Relaxed crystal structures

TlInO3 (R-3), relaxed in r2SCAN:
{"group": "R-3", "cell": {"a": 5.637, "c": 14.77}, "sites": [["Tl", "6c", 0, 0, 0.1352], ["In", "6c", 0, 0, 0.3538], ["O", "18f", 0.032, 0.3785, 0.919]]}

TlGaO3 (R-3), relaxed in r2SCAN:
{"group": "R-3", "cell": {"a": 5.322, "c": 14.504}, "sites": [["Tl", "6c", 0, 0, 0.1303], ["Ga", "6c", 0, 0, 0.3465], ["O", "18f", 0.0184, 0.3894, 0.9241]]}

TlGaO3 (P63/mmc), relaxed in r2SCANh:
{"group": "P6_3/mmc", "cell": {"a": 3.382, "c": 12.239}, "sites": [["Tl", "2a", 0, 0, 0], ["Ga", "2c", "1/3", "2/3", 0.25], ["O", "2b", 0, 0, 0.25], ["O", "4f", "1/3", "2/3", 0.0914]]}

TlAsO3 (P21), relaxed in r2SCAN:
{"group": "P2_1", "cell": {"a": 7.697, "b": 4.474, "c": 6.394, "beta": 122.11}, "sites": [["Tl", "2a", 0.2929, 0.711, 0.6173], ["As", "2a", 0.1461, 0.0669, 0.0061], ["O", "2a", 0.0656, 0.3188, 0.151], ["O", "2a", 0.3457, 0.8942, 0.2337], ["O", "2a", 0.15, 0.2285, 0.7777]]}

RbSbO3 (Pn-3), relaxed in r2SCAN:
{"group": "Pn-3", "origin": 1, "cell": {"a": 9.754}, "sites": [["Rb", "4b", 0.25, 0.25, 0.25], ["Rb", "8e", 0.8521, 0.8521, 0.8521], ["Sb", "12g", 0.3437, 0.5, 0], ["O", "12f", 0.3645, 0, 0], ["O", "24h", 0.9947, 0.3498, 0.2917]]}

RbSbO3 (P-31c), relaxed in r2SCAN:
{"group": "P-31c", "cell": {"a": 5.435, "c": 13.006}, "sites": [["Rb", "4f", "1/3", "2/3", 0.5417], ["Sb", "2a", 0, 0, 0.25], ["Sb", "2c", "1/3", "2/3", 0.25], ["O", "12i", 0.0709, 0.3341, 0.338]]}
